Relaxed structures from a DFT study of an O vacancy near the interface of HfO2/SiO2 on Si(001)

They can include metastable forms and reference structures, such as a clean host or a free molecule. Learned potentials proposed many of the starting structures, and made any amorphous part.

A periodic cell (H4Hf33O129Si122, charge +1, net moment 1 μB), relaxed in r2SCAN:
288
Lattice="10.8885 0 0 0 10.8885 0 1.0762 -0.3654 37.9438" pbc="T T T"
Si 4.039 3.804 0.036
O 2.83 2.693 0.141
O 8.331 8.106 0.195
Si 9.471 9.264 0.236
Si 2.026 7.035 0.335
Si 1.565 1.704 0.388
Si 4.117 9.385 0.382
Si 7.535 1.789 0.54
Si 7.211 6.965 0.476
Si 9.202 3.576 0.578
Si 0.26 8.135 1.518
Si 2.827 0.037 1.587
Si 5.668 2.79 1.562
Si 3.084 5.417 1.618
Si 8.499 0.013 1.703
Si 5.644 8.195 1.722
Si 0.104 2.754 1.845
Si 8.324 5.376 1.778
Si 4.282 1.383 2.912
Si 1.601 4.149 3.005
Si 9.801 6.787 2.966
Si 1.538 9.517 2.972
Si 7.048 9.566 3.021
Si 6.918 4.089 3.104
Si 4.349 6.775 3.068
Si 9.79 1.286 3.18
Si 5.638 0.032 4.346
Si 2.947 2.731 4.342
Si 8.418 8.157 4.35
Si 8.344 2.7 4.414
Si 0.243 5.476 4.398
Si 2.924 8.166 4.352
Si 5.652 5.455 4.499
Si 0.269 10.824 4.476
Si 9.748 4.084 5.733
Si 4.297 9.534 5.719
Si 1.621 1.365 5.756
Si 6.985 1.355 5.757
Si 4.263 4.073 5.772
Si 1.58 6.831 5.754
Si 7.066 6.823 5.77
Si 9.746 9.488 5.775
Si 2.963 0.006 7.135
Si 8.368 -0.012 7.098
Si 0.223 2.719 7.108
Si 5.644 2.722 7.123
Si 8.406 5.44 7.138
Si 2.921 5.46 7.118
Si 0.216 8.147 7.146
Si 5.671 8.183 7.112
Si 4.321 1.368 8.503
Si 9.725 1.354 8.454
Si 1.568 4.105 8.472
Si 7.011 4.075 8.476
Si 4.305 6.803 8.469
Si 9.751 6.798 8.517
Si 1.581 9.52 8.476
Si 7.034 9.535 8.485
Si 11.065 -0.03 9.817
Si 8.356 2.698 9.844
Si 2.96 2.773 9.827
Si 2.96 8.172 9.846
Si 5.7 0.015 9.86
Si 5.659 5.439 9.85
Si 11.105 5.433 9.875
Si 8.374 8.166 9.869
Si 1.568 1.369 11.065
Si 9.69 4.077 11.187
Si 1.592 6.813 11.205
Si 6.996 6.806 11.217
Si 4.361 9.526 11.189
Si 7.033 1.349 11.277
Si 4.325 4.096 11.26
Si 9.713 9.528 11.255
Si 2.972 0.077 12.408
Si 11.068 2.646 12.436
Si 8.345 5.45 12.584
Si 2.972 5.507 12.602
Si 5.687 8.174 12.634
Si 11.116 8.163 12.577
Si 8.335 -0.049 12.694
Si 5.684 2.721 12.658
Si 1.535 4.037 13.707
Si 1.673 9.595 13.746
Si 4.285 1.306 13.933
Si 9.79 1.314 13.924
Si 9.741 6.807 13.934
Si 7.016 4.109 14.035
Si 4.255 6.915 14.046
Si 7.008 9.474 14.156
Si 2.627 2.517 15.077
Si 10.947 5.175 15.084
Si 0.561 0.173 15.175
Si 8.733 2.951 15.206
Si 3.28 8.77 15.237
Si 5.103 10.398 15.249
Si 5.848 5.76 15.326
Si 8.251 7.839 15.475
O 1.571 1.383 15.6
O 9.852 4.071 15.67
O 7.067 6.756 15.755
H 0.852 5.8 16.163
O 3.047 3.335 16.41
O 8.188 2.171 16.528
H 5.386 -0.056 16.646
O 11.204 10.237 16.568
O 5.099 5.424 16.727
O 2.492 8.651 16.696
O 8.916 8.097 16.954
Si 1.286 9.359 17.557
O 6.481 3.568 17.848
Si 7.854 2.724 18.022
Si 2.586 3.384 17.968
O 10.029 5.913 17.98
O 1.064 3.984 18.081
Si 5.314 4.653 18.13
Si 9.787 7.501 18.208
O 11.227 8.239 18.23
O 9.222 3.477 18.5
O 2.673 1.895 18.562
O 3.828 4.208 18.637
Si 10.498 4.502 18.659
O 1.964 10.266 18.706
O 7.416 1.531 18.99
O 5.952 5.57 19.297
Si 2.067 0.77 19.541
O 9.003 7.744 19.631
O 0.565 1.291 19.897
O 6.657 10.089 19.992
O 10.718 4.763 20.224
Si 7.522 0.562 20.271
O 9.123 0.282 20.426
Si 6.385 5.201 20.821
O 2.934 0.599 20.884
Si 10.382 1.051 21.061
O 7.828 4.543 21.086
Si 9.196 8.007 21.229
Hf 5.991 8.822 21.332
O 5.279 4.171 21.447
O 6.38 6.678 21.511
O 10.369 8.97 21.575
O 7.079 1.221 21.667
O 3.249 5.773 21.671
Hf 9.714 4.482 21.843
O 10.025 2.436 21.901
O 4.139 8.248 21.881
O 9.319 6.598 22.083
O 7.857 8.589 22.056
O 2.848 3.157 22.178
Si 3.884 4.382 22.205
O 1.543 7.711 22.158
O 11.027 0.295 22.343
Si 3.008 7.202 22.376
O 5.382 10.3 22.591
Hf 3.147 1.053 22.804
Hf 0.686 9.249 23.128
O 11.288 4.83 23.154
Hf 7.578 6.658 23.339
O 2.575 9.973 23.296
Hf 6.573 0.868 23.556
O 4.899 1.98 23.601
O 1.582 1.829 23.741
O 6.465 5.03 23.828
O 3.833 4.62 23.861
Hf 10.427 1.557 23.966
O 8.402 2.005 24.018
O 8.855 4.883 23.954
O 5.874 7.639 24.038
O 3.341 7.227 24.052
Hf 4.429 9.214 24.139
Hf 1.84 3.844 24.186
Hf 10.423 6.05 24.742
O 11.455 7.845 24.665
O 10.626 10.621 24.743
O 8.722 7.471 24.794
O 6.208 10.167 24.909
Hf 7.498 3.628 25.023
Hf 5.033 5.945 24.99
O 3.706 0.358 25.066
O 10.992 3.088 25.268
O 1.371 5.497 25.476
O 6.576 1.691 25.564
Hf 4.537 2.22 25.741
O 2.709 3.028 25.912
O 5.581 4.033 25.939
Hf 2.147 7.335 26.016
O 3.706 8.79 26.038
O 6.689 6.293 26.331
O 3.751 6.04 26.515
O 8.591 9.789 26.533
O 9.778 6.01 26.615
Hf 6.807 -0.225 26.775
Hf 8.287 7.606 26.79
Hf 10.51 10.439 26.796
O 1.444 0.793 26.861
O 7.985 3.774 26.92
O 1.269 9.136 26.875
Hf 3.01 10.493 26.909
O 9.913 1.471 27.049
Hf 0.928 2.731 27.167
O 4.681 0.905 27.368
O 6.485 8.831 27.568
Hf 6.496 4.932 27.897
O 9.963 7.962 28.025
O 1.93 6.915 28.078
O 7.253 1.149 28.212
O 10.38 3.93 28.215
O 2.231 3.801 28.335
Hf 8.864 2.512 28.39
O 4.896 3.674 28.459
Hf 3.365 5.484 28.495
O 8.012 6.185 28.554
Hf 9.944 5.873 28.752
O 5.21 6.401 28.854
O 2.763 9.732 28.868
O 10.609 10.351 28.884
Hf 0.826 8.531 28.978
Hf 5.59 1.899 29.232
O 0.92 1.881 29.364
O 7.278 3.48 29.423
Hf 5.75 8.34 29.393
O 5.396 10.496 29.674
O 3.724 1.521 29.922
O 11.055 6.959 30.122
Hf 2.352 2.981 30.217
O 9.267 1.899 30.287
O 2.909 5.121 30.391
O 7.363 8.208 30.377
Hf 3.588 10.375 30.523
Hf 10.888 0.509 30.592
O 9.517 4.685 30.746
O 4.386 8.48 30.896
O 0.922 9.383 30.89
O 5.829 2.542 31.288
Hf 7.91 3.265 31.404
O 1.941 0.883 31.62
O 1.04 3.713 31.655
Si 7.695 8.423 31.942
Si 10.56 4.525 31.958
O 3.486 3.401 32.116
O 7.066 4.947 32.103
Hf 11.148 7.886 32.128
O 9.157 7.867 32.214
O 9.869 0.105 32.287
O 2.376 7.235 32.261
O 7.444 9.974 32.305
Hf 2.493 5.205 32.453
O 7.799 1.729 32.645
Si 4.82 2.636 32.579
O 11.214 5.836 32.627
O 3.213 9.865 32.706
O 6.489 7.612 32.772
Si 8.392 0.263 32.917
O 4.253 1.151 32.949
Si 2.745 0.501 33.005
O 4.709 5.964 32.956
Hf 4.039 7.974 32.951
O 9.747 3.609 33.067
Si 6.356 5.962 33.102
O 5.411 3.342 33.94
O 11.188 8.726 33.932
O 1.909 0.792 34.323
O 2.407 5.212 34.419
O 8.231 0.078 34.544
O 7.152 5.854 34.53
Si 9.965 3.456 34.72
O 3.39 7.639 34.818
O 11.482 2.898 35.079
O 8.777 2.53 35.272
O 9.621 4.929 35.282
O 9.237 7.483 35.256
Si 1.918 1.964 35.447
O 3.445 2.567 35.385
Si 2.418 6.471 35.423
Si 10.741 8.147 35.353
Si 5.081 2.833 35.49
Si 8.469 6.073 35.465
Si 7.813 1.253 35.563
O 6.206 1.62 35.605
O 11.803 6.993 35.754
O 10.792 9.238 36.596
O 1.806 1.251 36.906
O 2.869 5.884 36.88
O 8.199 0.755 37.047
O 7.847 5.984 36.974
H 5.843 9.598 37.121
H 10.783 3.649 37.206
O 4.117 7.878 37.86

A periodic cell (H4Hf33O129Si122, charge -1, net moment 1 μB), relaxed in r2SCAN:
288
Lattice="10.8885 0 0 0 10.8885 0 1.0762 -0.3654 37.9438" pbc="T T T"
O 2.831 2.68 0.095
Si 4.038 3.798 0.094
O 8.333 8.094 0.155
Si 9.468 9.258 0.265
Si 1.568 1.697 0.409
Si 2.022 7.04 0.372
Si 4.112 9.377 0.413
Si 7.211 6.966 0.501
Si 7.532 1.785 0.576
Si 9.192 3.567 0.608
Si 0.254 8.134 1.533
Si 2.821 0.031 1.601
Si 5.667 2.781 1.585
Si 3.076 5.418 1.639
Si 8.497 0.003 1.718
Si 5.645 8.19 1.738
Si 8.316 5.376 1.79
Si 0.109 2.747 1.852
Si 4.274 1.379 2.938
Si 1.595 4.144 3.032
Si 9.795 6.784 2.99
Si 1.534 9.514 2.994
Si 7.046 9.561 3.048
Si 6.914 4.09 3.127
Si 4.351 6.772 3.094
Si 9.793 1.279 3.197
Si 5.635 0.027 4.356
Si 2.942 2.729 4.352
Si 8.343 2.694 4.408
Si 0.239 5.476 4.408
Si 2.921 8.162 4.354
Si 8.417 8.154 4.36
Si 5.651 5.454 4.513
Si 0.269 10.822 4.487
Si 9.741 4.078 5.74
Si 4.29 9.528 5.732
Si 1.622 1.364 5.772
Si 6.986 1.356 5.765
Si 4.259 4.069 5.787
Si 1.58 6.832 5.764
Si 7.067 6.823 5.788
Si 9.745 9.485 5.789
Si 2.963 0.003 7.133
Si 8.367 -0.011 7.089
Si 0.219 2.719 7.101
Si 5.645 2.719 7.117
Si 8.407 5.436 7.133
Si 2.918 5.46 7.111
Si 0.217 8.144 7.143
Si 5.668 8.184 7.108
Si 4.322 1.368 8.503
Si 9.722 1.355 8.452
Si 1.565 4.105 8.468
Si 7.011 4.073 8.474
Si 4.3 6.804 8.469
Si 9.751 6.796 8.517
Si 1.581 9.517 8.479
Si 7.033 9.537 8.481
Si 5.7 0.013 9.844
Si 11.062 -0.029 9.798
Si 8.356 2.7 9.825
Si 2.958 2.773 9.805
Si 5.656 5.439 9.83
Si 2.961 8.172 9.832
Si 8.374 8.168 9.848
Si 11.104 5.432 9.86
Si 1.567 1.372 11.049
Si 4.322 4.096 11.243
Si 9.689 4.076 11.175
Si 1.592 6.813 11.195
Si 6.996 6.807 11.197
Si 4.362 9.525 11.18
Si 9.711 9.53 11.24
Si 7.035 1.351 11.262
Si 2.972 0.079 12.373
Si 11.067 2.647 12.404
Si 8.346 5.455 12.545
Si 5.682 2.723 12.626
Si 2.973 5.506 12.578
Si 5.686 8.17 12.605
Si 11.114 8.169 12.551
Si 8.338 -0.047 12.669
Si 1.533 4.033 13.687
Si 1.673 9.603 13.725
Si 4.281 1.31 13.904
Si 9.79 1.321 13.907
Si 9.736 6.811 13.909
Si 7.018 4.116 14.002
Si 4.257 6.914 14.028
Si 7.009 9.473 14.129
Si 2.627 2.512 15.042
Si 10.938 5.175 15.045
Si 0.564 0.183 15.141
Si 8.732 2.968 15.164
Si 3.284 8.772 15.198
Si 5.097 10.395 15.206
Si 5.858 5.761 15.287
Si 8.245 7.84 15.438
O 1.575 1.386 15.604
O 9.847 4.081 15.675
O 7.066 6.758 15.762
H 0.836 5.801 16.134
O 3.057 3.325 16.394
O 8.175 2.2 16.505
H 5.373 -0.061 16.609
O 11.202 10.254 16.554
O 5.128 5.397 16.708
O 2.498 8.658 16.68
O 8.909 8.099 16.94
Si 1.289 9.368 17.517
Si 2.591 3.387 17.936
O 6.473 3.542 17.923
Si 7.865 2.72 17.999
O 10.031 5.924 17.996
O 1.069 3.984 18.077
Si 5.313 4.651 18.113
Si 9.789 7.517 18.178
O 11.228 8.256 18.22
O 9.224 3.479 18.506
O 2.675 1.909 18.571
O 3.823 4.217 18.627
Si 10.502 4.503 18.635
O 1.96 10.266 18.695
O 7.476 1.5 18.967
O 5.936 5.58 19.295
Si 2.062 0.769 19.516
O 9.016 7.759 19.625
O 11.448 1.287 19.894
O 6.663 10.089 19.997
O 10.722 4.748 20.215
Si 7.533 0.563 20.263
O 9.124 0.263 20.477
Si 6.379 5.198 20.805
O 2.922 0.601 20.876
Si 10.393 1.046 21.066
O 7.825 4.548 21.095
Si 9.199 8.004 21.219
Hf 5.996 8.811 21.316
O 5.278 4.168 21.449
O 6.372 6.67 21.514
O 10.36 8.969 21.609
O 7.065 1.236 21.651
O 3.249 5.776 21.677
Hf 9.72 4.482 21.821
O 10.033 2.432 21.911
O 4.143 8.251 21.898
O 9.323 6.593 22.079
O 7.854 8.576 22.051
O 2.842 3.162 22.18
Si 3.884 4.382 22.203
O 1.546 7.713 22.168
O 11.057 0.3 22.348
Si 3.011 7.203 22.384
O 5.4 10.288 22.587
Hf 3.137 1.054 22.785
Hf 0.69 9.253 23.137
O 11.286 4.827 23.157
Hf 7.58 6.646 23.329
O 2.585 9.975 23.3
Hf 6.573 0.87 23.539
O 4.893 1.969 23.591
O 1.589 1.832 23.75
O 6.465 5.023 23.833
O 3.836 4.617 23.862
Hf 10.433 1.561 23.965
O 8.405 2 24.017
O 8.855 4.883 23.961
O 5.878 7.63 24.047
O 3.343 7.224 24.059
Hf 4.438 9.212 24.136
Hf 1.841 3.846 24.189
Hf 10.423 6.051 24.74
O 11.456 7.848 24.674
O 10.629 10.624 24.747
O 8.719 7.468 24.792
O 6.214 10.169 24.905
Hf 7.5 3.625 25.026
Hf 5.036 5.942 24.996
O 3.712 0.353 25.076
O 10.995 3.086 25.274
O 1.372 5.499 25.477
O 6.576 1.692 25.554
Hf 4.536 2.212 25.734
O 2.713 3.03 25.916
O 5.583 4.029 25.944
Hf 2.151 7.334 26.023
O 3.711 8.789 26.04
O 6.69 6.294 26.338
O 3.753 6.038 26.518
O 8.595 9.791 26.534
O 9.781 6.016 26.616
Hf 6.811 -0.217 26.771
Hf 8.292 7.606 26.79
Hf 10.515 10.439 26.804
O 1.451 0.792 26.863
O 7.989 3.776 26.921
O 1.276 9.138 26.881
Hf 3.017 10.491 26.917
O 9.918 1.47 27.057
Hf 0.935 2.731 27.178
O 4.689 0.908 27.368
O 6.483 8.844 27.57
Hf 6.502 4.934 27.904
O 9.968 7.967 28.026
O 1.941 6.921 28.082
O 7.257 1.158 28.209
O 10.384 3.935 28.213
O 2.236 3.806 28.337
Hf 8.87 2.515 28.399
O 4.902 3.688 28.472
Hf 3.374 5.486 28.507
O 8.017 6.192 28.556
Hf 9.949 5.876 28.761
O 5.217 6.41 28.857
O 2.771 9.74 28.88
O 10.615 10.354 28.887
Hf 0.83 8.533 28.99
Hf 5.597 1.905 29.245
O 0.924 1.887 29.361
O 7.288 3.487 29.427
Hf 5.75 8.352 29.4
O 5.407 10.515 29.687
O 3.724 1.531 29.912
O 11.063 6.958 30.118
Hf 2.354 2.989 30.227
O 9.277 1.903 30.287
O 2.909 5.123 30.394
O 7.363 8.215 30.379
Hf 3.597 10.388 30.539
Hf 10.894 0.511 30.602
O 9.526 4.692 30.743
O 4.391 8.493 30.897
O 0.915 9.384 30.897
O 5.828 2.553 31.288
Hf 7.914 3.273 31.42
O 1.943 0.886 31.615
O 1.04 3.712 31.66
Si 7.699 8.42 31.948
Si 10.562 4.528 31.965
O 3.488 3.403 32.114
O 7.063 4.956 32.098
O 9.161 7.859 32.199
Hf 11.154 7.892 32.155
O 9.87 0.112 32.288
O 2.381 7.236 32.261
O 7.455 9.97 32.31
Hf 2.5 5.206 32.475
O 7.797 1.722 32.625
Si 4.823 2.64 32.591
O 11.22 5.838 32.627
O 3.203 9.866 32.705
O 6.491 7.612 32.773
Si 8.394 0.265 32.932
O 4.255 1.142 32.915
Si 2.742 0.506 33.011
O 4.709 5.97 32.954
Hf 4.037 7.976 32.973
O 9.738 3.616 33.063
Si 6.357 5.961 33.114
O 5.414 3.344 33.94
O 11.171 8.739 33.938
O 1.904 0.799 34.319
O 2.417 5.225 34.425
O 8.229 0.088 34.549
O 7.154 5.854 34.531
Si 9.963 3.459 34.733
O 3.384 7.643 34.817
O 11.485 2.901 35.06
O 9.229 7.486 35.238
O 8.767 2.532 35.251
O 9.619 4.938 35.271
O 3.445 2.573 35.352
Si 10.727 8.157 35.374
Si 1.923 1.968 35.461
Si 5.085 2.855 35.524
Si 8.465 6.078 35.487
Si 2.414 6.475 35.45
Si 7.806 1.258 35.586
O 6.201 1.62 35.587
O 11.792 6.99 35.723
O 10.795 9.237 36.606
O 1.811 1.249 36.904
O 2.856 5.896 36.896
O 7.843 5.986 36.981
O 8.204 0.769 37.057
H 5.84 9.589 37.147
H 10.743 3.618 37.215
O 4.117 7.872 37.856

A periodic cell (H4Hf33O129Si122), relaxed in r2SCAN:
288
Lattice="10.8885 0 0 0 10.8885 0 1.0762 -0.3654 37.9438" pbc="T T T"
O 2.772 2.716 0.123
Si 3.994 3.815 0.08
O 8.25 8.139 0.159
Si 9.433 9.263 0.229
Si 1.511 1.727 0.407
Si 1.981 7.059 0.354
Si 3.958 9.481 0.412
Si 7.502 1.769 0.549
O 5.873 7.186 0.47
Si 9.188 3.518 0.574
Si 5.621 2.773 1.545
Si 0.197 8.131 1.508
Si 2.707 0.089 1.628
Si 3.036 5.442 1.631
Si 8.296 5.367 1.638
Si 8.455 -0.008 1.699
Si 5.432 8.232 1.7
Si 0.064 2.746 1.861
Si 4.227 1.388 2.92
Si 9.725 6.772 2.919
Si 6.871 4.129 3.031
Si 1.552 4.16 3.009
Si 1.45 9.522 2.987
Si 6.984 9.511 2.955
Si 4.253 6.795 3.125
Si 9.73 1.28 3.183
Si 5.58 -0.005 4.3
Si 2.898 2.74 4.338
Si 8.355 8.137 4.311
Si 8.279 2.723 4.368
Si 0.169 5.479 4.37
Si 2.83 8.184 4.374
Si 5.61 5.46 4.474
Si 0.197 10.827 4.488
Si 6.925 1.35 5.71
Si 9.688 4.083 5.715
Si 4.238 9.537 5.718
Si 1.571 1.369 5.752
Si 4.22 4.077 5.761
Si 1.494 6.83 5.754
Si 7.016 6.821 5.761
Si 9.671 9.475 5.761
Si 2.912 0.013 7.125
Si 8.307 -0.006 7.066
Si 5.593 2.711 7.095
Si 11.057 2.724 7.087
Si 8.356 5.44 7.121
Si 2.866 5.465 7.093
Si 11.034 8.148 7.14
Si 5.619 8.183 7.092
Si 9.673 1.352 8.433
Si 4.274 1.371 8.495
Si 1.519 4.108 8.456
Si 6.962 4.067 8.456
Si 4.251 6.804 8.454
Si 9.694 6.795 8.516
Si 1.527 9.52 8.463
Si 6.98 9.542 8.468
Si 5.653 0.017 9.845
Si 11.015 -0.026 9.795
Si 8.312 2.699 9.821
Si 2.913 2.779 9.808
Si 5.611 5.437 9.822
Si 2.912 8.175 9.827
Si 11.06 5.435 9.861
Si 8.321 8.173 9.852
Si 1.521 1.373 11.048
Si 4.281 4.101 11.245
Si 9.648 4.074 11.175
Si 1.55 6.815 11.195
Si 6.947 6.806 11.199
Si 4.314 9.528 11.178
Si 9.669 9.531 11.24
Si 6.993 1.352 11.262
Si 2.927 0.08 12.383
Si 11.029 2.65 12.418
Si 5.645 2.727 12.635
Si 2.934 5.512 12.587
Si 8.303 5.454 12.558
Si 5.645 8.173 12.616
Si 11.076 8.172 12.558
Si 8.299 -0.043 12.678
Si 1.502 4.035 13.696
Si 1.634 9.603 13.738
Si 4.246 1.309 13.909
Si 9.756 1.318 13.918
Si 9.703 6.811 13.914
Si 6.981 4.112 14.021
Si 4.223 6.911 14.042
Si 6.976 9.475 14.14
Si 2.602 2.519 15.058
Si 10.909 5.179 15.057
Si 0.532 0.185 15.163
Si 8.701 2.96 15.185
Si 3.252 8.773 15.211
Si 5.067 10.399 15.22
Si 5.826 5.762 15.31
Si 8.223 7.842 15.457
O 1.542 1.394 15.603
O 9.815 4.083 15.666
O 7.039 6.762 15.756
H 0.81 5.809 16.139
O 3.044 3.33 16.398
O 8.169 2.184 16.524
H 5.339 -0.051 16.62
O 11.183 10.259 16.573
O 5.101 5.415 16.729
O 2.475 8.666 16.686
O 8.896 8.09 16.948
Si 1.273 9.374 17.541
O 6.477 3.563 17.89
Si 7.859 2.726 18.018
Si 2.588 3.385 17.951
O 10.027 5.92 17.995
O 1.066 3.985 18.074
Si 5.312 4.657 18.131
Si 9.778 7.511 18.195
O 11.214 8.255 18.224
O 9.227 3.479 18.503
O 2.677 1.9 18.563
O 3.825 4.21 18.636
Si 10.502 4.503 18.649
O 1.955 10.269 18.707
O 7.447 1.526 18.995
O 5.947 5.578 19.305
Si 2.074 0.772 19.534
O 9.01 7.756 19.635
O 0.577 1.299 19.909
O 6.675 10.095 20.01
O 10.734 4.753 20.221
Si 7.542 0.57 20.281
O 9.139 0.279 20.455
Si 6.406 5.205 20.817
O 2.944 0.603 20.883
Si 10.401 1.053 21.074
O 7.852 4.55 21.087
Si 9.22 8.01 21.229
Hf 6.02 8.82 21.341
O 5.308 4.173 21.457
O 6.406 6.68 21.518
O 10.396 8.967 21.589
O 7.096 1.231 21.678
O 3.278 5.778 21.683
Hf 9.74 4.485 21.839
O 10.047 2.438 21.918
O 4.166 8.254 21.893
O 9.346 6.599 22.085
O 7.885 8.59 22.067
O 2.879 3.161 22.188
Si 3.914 4.386 22.213
O 1.572 7.714 22.174
O 11.051 0.296 22.356
Si 3.038 7.206 22.389
O 5.413 10.301 22.607
Hf 3.177 1.054 22.797
Hf 0.714 9.254 23.138
O 11.316 4.825 23.161
Hf 7.609 6.658 23.344
O 2.606 9.979 23.306
Hf 6.603 0.869 23.569
O 4.927 1.977 23.615
O 1.617 1.828 23.746
O 6.496 5.031 23.836
O 3.864 4.623 23.87
Hf 10.46 1.561 23.976
O 8.433 2.004 24.032
O 8.885 4.887 23.966
O 5.905 7.641 24.047
O 3.373 7.231 24.065
Hf 1.872 3.843 24.193
Hf 4.461 9.219 24.154
Hf 10.456 6.054 24.747
O 11.488 7.851 24.678
O 8.755 7.475 24.799
O 10.663 10.628 24.76
O 6.243 10.167 24.929
Hf 7.531 3.63 25.035
Hf 5.067 5.946 24.999
O 3.744 0.352 25.087
O 11.03 3.085 25.282
O 1.406 5.499 25.479
O 6.61 1.692 25.577
Hf 4.571 2.215 25.756
O 2.745 3.029 25.921
O 5.616 4.034 25.947
Hf 2.182 7.334 26.027
O 3.744 8.785 26.054
O 6.726 6.295 26.336
O 3.786 6.037 26.524
O 8.63 9.801 26.545
O 9.82 6.019 26.622
Hf 6.841 -0.219 26.796
Hf 8.326 7.612 26.798
Hf 10.549 10.445 26.815
O 1.488 0.793 26.877
O 8.024 3.776 26.931
O 1.309 9.138 26.89
Hf 3.052 10.489 26.929
O 9.959 1.477 27.078
Hf 0.971 2.732 27.184
O 4.727 0.899 27.385
O 6.542 8.831 27.591
Hf 6.538 4.935 27.902
O 10.002 7.97 28.037
O 1.97 6.915 28.087
O 7.298 1.163 28.228
O 10.426 3.94 28.224
O 2.28 3.803 28.348
Hf 8.909 2.525 28.417
O 4.944 3.668 28.464
Hf 3.403 5.488 28.51
O 8.051 6.194 28.555
Hf 9.986 5.882 28.764
O 5.252 6.397 28.86
O 2.817 9.723 28.886
O 10.653 10.355 28.902
Hf 0.87 8.537 28.992
Hf 5.641 1.912 29.257
O 0.974 1.882 29.371
O 7.324 3.499 29.448
Hf 5.808 8.325 29.419
O 5.458 10.488 29.694
O 3.779 1.517 29.937
O 11.111 6.96 30.126
Hf 2.405 2.978 30.231
O 9.326 1.916 30.303
O 2.973 5.114 30.408
O 7.393 8.138 30.433
Hf 3.652 10.365 30.542
Hf 10.939 0.516 30.61
O 9.55 4.71 30.744
O 4.451 8.467 30.917
O 0.976 9.387 30.899
O 5.857 2.6 31.308
Hf 7.946 3.289 31.441
O 1.993 0.877 31.629
O 1.072 3.718 31.64
Si 10.594 4.531 31.953
Si 7.759 8.403 31.983
O 3.503 3.395 32.146
Hf 11.223 7.893 32.146
O 9.24 7.886 32.216
O 9.912 0.122 32.298
O 7.179 4.95 32.258
O 2.444 7.222 32.273
O 7.5 9.964 32.29
Hf 2.516 5.196 32.473
O 7.818 1.719 32.621
Si 4.852 2.651 32.609
O 11.261 5.833 32.629
O 3.279 9.857 32.706
Si 8.427 0.264 32.915
O 4.306 1.149 32.945
O 6.598 7.608 32.879
Si 2.801 0.49 33.014
O 9.781 3.597 33.045
O 4.804 5.973 33.034
Hf 4.106 7.956 32.985
Si 6.445 5.965 33.249
O 11.287 8.772 33.924
O 5.43 3.357 33.968
O 1.956 0.755 34.328
O 2.447 5.227 34.429
O 8.247 0.088 34.535
Si 10.004 3.438 34.706
O 7.199 5.867 34.718
O 3.436 7.646 34.833
O 11.515 2.864 35.034
O 8.79 2.54 35.248
O 9.325 7.503 35.166
O 9.718 4.925 35.256
Si 10.809 8.193 35.34
Si 1.942 1.935 35.448
O 3.46 2.551 35.375
Si 2.461 6.48 35.444
Si 5.092 2.845 35.526
Si 7.827 1.26 35.562
O 6.224 1.632 35.607
Si 8.605 6.093 35.566
O 11.853 7.027 35.749
O 10.806 9.259 36.592
O 1.791 1.235 36.9
O 2.883 5.878 36.895
O 8.219 0.748 37.031
H 10.766 3.534 37.182
H 5.737 9.682 37.172
O 3.993 7.954 37.839
Si 8.448 6.406 37.927
